Relaxed structures from a DFT study of the Σ9 (114)[1-10] symmetric tilt grain boundary in CsCl-type RuAl

They can include metastable forms and reference structures, such as a clean host or a free molecule. Learned potentials proposed many of the starting structures, and made any amorphous part.

One form of the boundary (34 Al and 34 Ru atoms), relaxed in r2SCAN:
68
Lattice="4.2186 0 0 0 8.9491 0 0 0 24.4364" pbc="T T T"
Al 0 2.237 0.012
Ru 2.109 6.712 0.012
Al 2.109 4.233 0.73
Ru 0 8.717 0.706
Ru 2.109 1.761 1.427
Al 0 6.199 1.392
Ru 0 3.721 2.149
Al 2.109 8.203 2.086
Al 0 1.279 2.815
Ru 2.109 5.741 2.852
Ru 0 7.681 3.468
Al 2.109 3.228 3.606
Ru 2.109 0.769 4.137
Al 0 5.22 4.189
Al 2.109 7.267 5.021
Ru 0 2.709 5.313
Al 0 0.213 5.373
Ru 2.109 4.833 5.575
Ru 2.109 0.358 6.668
Al 0 4.688 6.869
Ru 0 7.184 6.93
Al 2.109 2.792 7.222
Al 0 0.746 8.054
Ru 2.109 5.243 8.106
Al 2.109 7.702 8.637
Ru 0 3.207 8.774
Ru 2.109 1.267 9.391
Al 0 5.754 9.428
Ru 0 8.196 10.094
Al 2.109 3.728 10.157
Ru 2.109 6.235 10.816
Al 0 1.724 10.851
Ru 0 4.243 11.536
Al 2.109 8.708 11.512
Ru 2.109 2.237 12.23
Al 0 6.712 12.23
Ru 0 0.232 12.924
Al 2.109 4.716 12.949
Al 0 2.75 13.61
Ru 2.109 7.189 13.645
Al 2.109 0.746 14.304
Ru 0 5.228 14.367
Al 0 7.67 15.033
Ru 2.109 3.208 15.07
Ru 0 1.268 15.686
Al 2.109 5.722 15.824
Al 0 3.729 16.407
Ru 2.109 8.18 16.355
Al 2.109 1.683 17.239
Ru 0 6.24 17.531
Al 0 8.736 17.592
Ru 2.109 4.116 17.793
Ru 2.109 8.591 18.886
Ru 0 1.765 19.148
Al 0 4.261 19.087
Al 2.109 6.157 19.44
Ru 2.109 3.706 20.324
Al 0 8.204 20.272
Al 2.109 1.247 20.855
Ru 0 5.743 20.993
Al 0 3.195 21.646
Ru 2.109 7.683 21.609
Ru 0 0.753 22.312
Al 2.109 5.221 22.375
Ru 2.109 2.714 23.034
Al 0 7.225 23.069
Al 2.109 0.241 23.73
Ru 0 4.707 23.755

One form of the boundary (66 Al and 66 Ru atoms), relaxed in r2SCAN:
132
Lattice="8.4373 0 0 4.2186 8.9491 0 0 0 23.9599" pbc="T T T"
Al 2.109 1.879 0
Al 4.216 3.899 0.735
Al 8.44 3.899 0.735
Ru 6.328 8.333 0.695
Ru 10.547 8.335 0.702
Ru 4.219 1.417 1.407
Ru 8.437 1.417 1.407
Al 6.328 5.871 1.407
Al 10.547 5.866 1.396
Ru 2.109 3.359 2.123
Ru 6.328 3.357 2.116
Al 4.218 7.833 2.079
Al 8.438 7.833 2.079
Al 2.109 0.915 2.726
Al 6.328 0.915 2.723
Ru 4.21 5.44 2.848
Ru 8.446 5.44 2.848
Al 4.224 2.975 3.622
Al 8.432 2.975 3.622
Ru 6.328 7.335 3.621
Ru 10.547 7.325 3.642
Ru 4.215 0.475 4.039
Ru 8.441 0.475 4.039
Al 10.547 4.829 4.019
Al 6.328 4.86 3.986
Al 2.109 0.127 5.297
Al 6.328 0.161 5.287
Ru 2.109 2.583 5.292
Ru 6.328 2.665 5.304
Al 4.217 6.989 5.292
Al 8.439 6.989 5.292
Ru 10.547 5.175 6.379
Ru 4.232 0.61 6.548
Ru 8.424 0.61 6.548
Al 6.328 5.043 6.518
Al 4.204 3.16 6.831
Al 8.452 3.16 6.831
Ru 6.328 7.466 7.057
Ru 10.547 7.567 7.102
Ru 4.166 5.613 7.698
Ru 8.49 5.613 7.698
Al 2.109 1.114 7.816
Al 6.328 1.183 7.841
Ru 2.109 3.592 8.367
Ru 6.328 3.61 8.434
Al 4.23 8.043 8.547
Al 8.426 8.043 8.547
Ru 4.195 1.662 9.148
Ru 8.461 1.662 9.148
Al 6.328 6.075 9.232
Al 10.547 6.079 9.222
Al 4.218 4.106 9.85
Al 8.438 4.106 9.85
Ru 6.328 8.561 9.89
Ru 10.547 8.572 9.887
Al 2.109 2.096 10.595
Al 6.328 2.106 10.565
Ru 4.218 6.562 10.596
Ru 8.438 6.562 10.596
Al 4.218 0.122 11.275
Al 8.438 0.122 11.275
Ru 6.328 4.571 11.285
Ru 10.547 4.576 11.262
Ru 4.222 2.603 11.974
Ru 8.434 2.603 11.974
Al 6.328 7.068 11.973
Al 10.547 7.07 11.98
Ru 2.109 0.614 12.682
Ru 6.328 0.616 12.675
Al 4.216 5.05 12.715
Al 8.44 5.05 12.715
Al 2.109 3.083 13.376
Al 6.328 3.078 13.387
Ru 4.219 7.532 13.387
Ru 8.437 7.532 13.387
Al 4.218 1.116 14.059
Al 8.438 1.116 14.059
Ru 6.328 5.592 14.096
Ru 10.547 5.59 14.103
Al 6.328 8.034 14.703
Al 10.547 8.034 14.706
Ru 4.21 3.509 14.828
Ru 8.446 3.509 14.828
Ru 2.109 1.624 15.622
Ru 6.328 1.615 15.601
Al 4.224 5.974 15.602
Al 8.432 5.974 15.602
Al 2.109 4.12 15.998
Al 6.328 4.089 15.966
Ru 4.215 8.474 16.019
Ru 8.441 8.474 16.019
Al 4.217 1.96 17.272
Al 8.439 1.96 17.272
Ru 6.328 6.284 17.284
Ru 10.547 6.366 17.272
Al 6.328 8.788 17.267
Al 10.547 8.822 17.277
Ru 2.109 3.774 18.359
Al 6.328 3.906 18.498
Ru 4.232 8.339 18.528
Ru 8.424 8.339 18.528
Al 4.204 5.789 18.811
Al 8.452 5.789 18.811
Ru 6.328 1.484 19.037
Ru 2.109 1.382 19.082
Ru 4.166 3.336 19.678
Ru 8.49 3.336 19.678
Al 6.328 7.766 19.821
Al 10.547 7.835 19.796
Ru 10.547 5.357 20.347
Ru 6.328 5.339 20.414
Al 4.23 0.906 20.527
Al 8.426 0.906 20.527
Ru 4.195 7.288 21.128
Ru 8.461 7.288 21.128
Al 2.109 2.87 21.202
Al 6.328 2.874 21.212
Al 4.218 4.843 21.83
Al 8.438 4.843 21.83
Ru 2.109 0.377 21.867
Ru 6.328 0.388 21.87
Al 6.328 6.843 22.545
Ru 4.218 2.387 22.576
Ru 8.438 2.387 22.576
Al 10.547 6.853 22.575
Ru 2.109 4.373 23.242
Ru 6.328 4.378 23.265
Al 4.218 8.827 23.255
Al 8.438 8.827 23.255
Al 6.328 1.881 23.953
Ru 4.222 6.347 23.954
Ru 8.434 6.347 23.954

One form of the boundary (34 Al and 34 Ru atoms), relaxed in r2SCAN:
68
Lattice="4.2186 0 0 0 8.9491 0 0 0 24.3561" pbc="T T T"
Al 3.164 2.237 0.349
Ru 1.055 6.712 0.349
Al 1.055 4.223 1.041
Ru 3.164 8.682 1.049
Ru 1.055 1.733 1.769
Al 3.164 6.237 1.786
Ru 3.164 3.736 2.422
Al 1.055 8.195 2.448
Al 3.164 1.25 3.146
Ru 1.055 5.724 3.178
Al 1.055 3.273 3.846
Ru 3.164 7.776 3.978
Al 3.164 5.154 4.48
Ru 1.055 0.723 4.556
Ru 3.164 2.741 5.19
Al 1.055 7.265 5.155
Ru 1.055 4.81 6.241
Al 1.055 2.257 6.379
Al 3.164 6.731 6.498
Ru 3.164 0.335 6.636
Al 3.164 2.791 7.722
Ru 1.055 7.216 7.687
Ru 3.164 5.198 8.321
Al 1.055 0.679 8.397
Ru 1.055 3.301 8.898
Al 3.164 7.748 9.031
Ru 3.164 1.249 9.699
Al 1.055 5.725 9.731
Al 3.164 3.72 10.429
Ru 1.055 8.211 10.455
Al 1.055 1.763 11.091
Ru 3.164 6.207 11.108
Ru 1.055 4.208 11.828
Al 3.164 8.698 11.836
Ru 3.164 2.237 12.527
Al 1.055 6.712 12.527
Ru 1.055 0.267 13.227
Al 3.164 4.726 13.219
Ru 3.164 7.216 13.947
Al 1.055 2.712 13.964
Al 3.164 0.754 14.626
Ru 1.055 5.213 14.6
Al 1.055 7.699 15.324
Ru 3.164 3.225 15.356
Al 3.164 5.676 16.024
Ru 1.055 1.174 16.157
Al 1.055 3.795 16.658
Ru 3.164 8.226 16.734
Al 3.164 1.684 17.333
Ru 1.055 6.208 17.368
Ru 3.164 4.139 18.419
Al 3.164 6.692 18.557
Al 1.055 2.218 18.676
Ru 1.055 8.614 18.814
Ru 3.164 1.733 19.865
Al 1.055 6.158 19.9
Ru 1.055 3.752 20.499
Al 3.164 8.27 20.575
Ru 3.164 5.648 21.077
Al 1.055 1.201 21.209
Al 3.164 3.224 21.909
Ru 1.055 7.7 21.877
Ru 3.164 0.738 22.633
Al 1.055 5.229 22.607
Ru 1.055 2.742 23.286
Al 3.164 7.186 23.269
Al 1.055 0.251 24.014
Ru 3.164 4.741 24.006

One form of the boundary (72 Al and 72 Ru atoms), relaxed in r2SCAN:
144
Lattice="8.4373 0 0 4.2186 8.9491 0 0 0 25.8445" pbc="T T T"
Al 5.284 2.944 0.488
Al 9.48 2.947 0.492
Ru 7.382 7.407 0.496
Ru 11.603 7.406 0.511
Ru 1.047 0.455 1.211
Ru 5.282 0.457 1.222
Al 3.162 4.945 1.218
Al 7.385 4.933 1.213
Ru 3.165 2.449 1.859
Ru 7.381 2.453 1.92
Al 5.259 6.945 1.908
Al 9.507 6.941 1.907
Ru 5.268 4.438 2.609
Ru 9.498 4.436 2.612
Al 7.38 8.921 2.581
Al 11.605 8.879 2.618
Al 1.065 1.982 3.272
Al 5.262 1.99 3.279
Ru 7.383 6.495 3.293
Ru 3.164 6.465 3.455
Al 3.165 3.852 3.922
Al 7.382 3.94 4.02
Ru 5.267 8.436 4.096
Ru 9.498 8.437 4.089
Al 5.309 5.962 4.536
Al 9.458 5.965 4.537
Ru 3.164 1.466 4.638
Ru 7.383 1.488 4.621
Al 1.028 1.13 5.915
Al 5.3 1.123 5.915
Ru 5.234 3.701 5.922
Ru 9.533 3.703 5.926
Al 3.165 5.454 5.911
Ru 7.385 5.661 5.862
Ru 11.599 7.965 5.909
Al 7.385 8.169 6.079
Ru 7.382 1.543 7.199
Ru 3.164 1.565 7.175
Al 5.337 6.051 7.241
Al 9.43 6.052 7.242
Al 7.383 4.022 7.78
Ru 5.247 8.507 7.771
Ru 9.518 8.507 7.778
Al 3.164 3.926 7.926
Ru 3.164 6.531 8.345
Al 1.062 2.067 8.536
Al 5.265 2.072 8.531
Ru 7.382 6.585 8.512
Al 7.385 0.014 9.227
Al 3.162 0.054 9.223
Ru 5.273 4.521 9.193
Ru 9.493 4.519 9.194
Ru 7.382 2.54 9.895
Al 5.257 7.015 9.913
Al 9.508 7.011 9.914
Ru 3.164 2.517 9.97
Ru 1.052 0.539 10.609
Ru 5.276 0.54 10.604
Al 3.163 5.02 10.595
Al 7.384 5.019 10.601
Al 5.285 3.031 11.321
Al 9.479 3.03 11.325
Ru 7.383 7.492 11.319
Ru 11.601 7.484 11.313
Al 3.163 1.011 12.041
Al 7.383 1.028 12.018
Ru 5.272 5.508 12.005
Ru 9.493 5.508 12.01
Ru 3.164 3.521 12.729
Ru 7.382 3.52 12.734
Al 5.275 8.001 12.717
Al 9.49 8.015 12.709
Ru 1.053 1.543 13.433
Ru 5.274 1.542 13.418
Al 3.175 6.002 13.414
Al 7.372 6.005 13.411
Al 5.271 4.016 14.135
Al 9.494 4.005 14.141
Ru 7.374 8.492 14.144
Ru 11.609 8.494 14.133
Al 3.148 2.008 14.829
Al 7.397 2.004 14.83
Ru 5.275 6.496 14.842
Ru 9.491 6.5 14.781
Al 5.276 0.028 15.503
Al 1.051 0.07 15.541
Ru 3.158 4.513 15.534
Ru 7.387 4.512 15.531
Ru 5.273 2.454 16.215
Al 7.394 6.959 16.201
Al 11.59 6.967 16.194
Ru 9.491 2.484 16.377
Al 9.491 5.097 16.844
Al 5.274 5.009 16.942
Ru 3.158 0.512 17.011
Ru 7.389 0.513 17.018
Al 3.198 2.984 17.459
Al 7.347 2.987 17.458
Ru 5.273 7.462 17.544
Ru 9.492 7.483 17.56
Ru 1.057 0.985 18.831
Ru 5.271 3.288 18.784
Al 9.491 3.496 18.834
Ru 3.122 5.246 18.848
Ru 7.421 5.248 18.845
Al 7.355 7.827 18.838
Al 11.628 7.819 18.838
Al 5.271 0.78 19.001
Ru 5.274 7.406 20.121
Ru 9.492 7.384 20.097
Al 3.226 2.897 20.165
Al 7.319 2.898 20.164
Ru 3.138 0.442 20.7
Ru 7.409 0.443 20.693
Al 5.273 4.927 20.702
Al 9.492 5.023 20.848
Ru 9.492 2.418 21.268
Ru 5.274 2.364 21.434
Al 7.391 6.877 21.454
Al 11.594 6.882 21.458
Ru 3.163 4.43 22.116
Ru 7.383 4.429 22.115
Al 5.271 8.935 22.149
Al 9.494 8.895 22.145
Al 3.148 1.938 22.836
Al 7.399 1.934 22.835
Ru 5.274 6.409 22.818
Ru 9.492 6.432 22.892
Al 5.272 3.93 23.523
Al 9.493 3.929 23.517
Ru 7.38 8.409 23.526
Ru 11.604 8.41 23.531
Ru 1.055 1.465 24.235
Ru 5.273 1.457 24.241
Al 3.177 5.919 24.247
Al 7.371 5.918 24.244
Ru 3.163 3.441 24.932
Ru 7.384 3.441 24.927
Al 5.273 7.921 24.941
Al 9.493 7.938 24.963
Al 3.166 0.934 25.631
Al 7.381 0.948 25.64
Ru 5.274 5.429 25.656
Ru 9.492 5.429 25.651

The cleaved cell (34 Al and 34 Ru atoms, net moment 3.1 μB), relaxed in r2SCAN:
68
Lattice="4.2186 0 0 0 8.9491 0 0 0 37.4364" pbc="T T F"
Al 2.112 4.954 7.148
Ru 0.003 8.913 7.195
Ru 2.112 7.45 7.692
Al 0.003 2.71 7.764
Ru 0.003 5.263 8.274
Al 2.112 0.853 8.463
Ru 2.112 3.271 9.026
Al 0.003 7.619 9.244
Ru 0.003 1.216 9.779
Al 2.112 5.753 9.792
Al 0.003 3.739 10.443
Ru 2.112 8.214 10.518
Al 2.112 1.758 11.185
Ru 0.003 6.176 11.243
Ru 2.112 4.236 11.893
Al 0.003 8.698 11.918
Ru 0.003 2.25 12.565
Al 2.112 6.705 12.62
Ru 2.112 0.241 13.292
Al 0.003 4.7 13.346
Al 2.112 2.754 13.974
Ru 0.003 7.192 14.018
Al 0.003 0.761 14.664
Ru 2.112 5.224 14.747
Ru 0.003 3.206 15.448
Al 2.112 7.67 15.407
Ru 2.112 1.274 16.053
Al 0.003 5.726 16.2
Ru 0.003 8.192 16.721
Al 2.112 3.73 16.788
Al 0.003 1.687 17.617
Ru 2.112 6.243 17.891
Al 2.112 8.747 17.965
Ru 0.003 4.12 18.175
Ru 0.003 8.595 19.261
Ru 2.112 1.769 19.545
Al 2.112 4.272 19.471
Al 0.003 6.162 19.819
Al 2.112 8.205 20.648
Ru 0.003 3.718 20.716
Al 0.003 1.252 21.237
Ru 2.112 5.749 21.383
Al 2.112 3.195 22.03
Ru 0.003 7.68 21.988
Ru 2.112 0.749 22.689
Al 0.003 5.236 22.772
Ru 0.003 2.717 23.419
Al 2.112 7.228 23.462
Al 0.003 0.225 24.091
Ru 2.112 4.716 24.145
Al 2.112 2.23 24.816
Ru 0.003 6.724 24.871
Al 0.003 4.224 25.518
Ru 2.112 8.711 25.544
Ru 0.003 1.701 26.194
Al 2.112 6.233 26.251
Ru 2.112 3.74 26.918
Al 0.003 8.214 26.993
Al 2.112 1.278 27.644
Ru 0.003 5.691 27.658
Al 0.003 3.144 28.192
Ru 2.112 7.746 28.41
Al 2.112 5.327 28.974
Ru 0.003 0.789 29.163
Ru 2.112 2.976 29.744
Al 0.003 7.184 29.672
Ru 0.003 4.438 30.242
Al 2.112 0.479 30.289

The cleaved cell (34 Al and 34 Ru atoms, net moment 3.1 μB), relaxed in r2SCAN:
68
Lattice="4.2186 0 0 0 8.9491 0 0 0 37.4364" pbc="T T F"
Al 2.112 0.886 6.724
Ru 2.112 3.295 7.373
Al 0.003 7.908 7.444
Ru 0.003 1.388 7.888
Al 2.112 5.727 8.051
Ru 2.112 8.221 8.596
Al 0.003 3.779 8.731
Ru 0.003 6.241 9.293
Al 2.112 1.777 9.404
Al 0.003 8.764 10.049
Ru 2.112 4.264 10.113
Ru 0.003 2.264 10.791
Al 2.112 6.735 10.757
Ru 2.112 0.271 11.468
Al 0.003 4.755 11.492
Al 2.112 2.781 12.168
Ru 0.003 7.224 12.158
Al 0.003 0.769 12.856
Ru 2.112 5.26 12.904
Ru 0.003 3.235 13.609
Al 2.112 7.699 13.566
Ru 2.112 1.299 14.234
Al 0.003 5.762 14.347
Al 2.112 3.766 14.943
Ru 0.003 8.207 14.887
Al 0.003 1.706 15.793
Ru 2.112 6.266 16.071
Al 2.112 8.758 16.13
Ru 0.003 4.154 16.321
Ru 0.003 8.606 17.425
Al 2.112 4.281 17.625
Ru 2.112 1.784 17.687
Al 0.003 6.177 17.988
Al 2.112 8.213 18.81
Ru 0.003 3.72 18.861
Al 0.003 1.258 19.394
Ru 2.112 5.755 19.537
Al 2.112 3.202 20.181
Ru 0.003 7.691 20.162
Ru 2.112 0.759 20.853
Al 0.003 5.23 20.917
Ru 0.003 2.718 21.571
Al 2.112 7.229 21.616
Al 0.003 0.244 22.273
Ru 2.112 4.714 22.293
Al 2.112 2.233 22.988
Ru 0.003 6.713 23.008
Al 0.003 4.218 23.688
Ru 2.112 8.708 23.698
Ru 0.003 1.739 24.391
Al 2.112 6.209 24.395
Ru 2.112 3.726 25.097
Al 0.003 8.206 25.088
Al 2.112 1.263 25.815
Ru 0.003 5.693 25.81
Al 0.003 3.207 26.497
Ru 2.112 7.713 26.493
Ru 0.003 0.753 27.184
Al 2.112 5.249 27.2
Al 0.003 7.196 27.81
Ru 2.112 2.788 27.998
Al 2.112 0.33 28.556
Ru 0.003 4.727 28.679
Al 0.003 2.171 29.248
Ru 2.112 6.891 29.389
Ru 0.003 8.519 29.882
Al 2.112 4.42 29.96
Ru 0.003 6.131 30.712
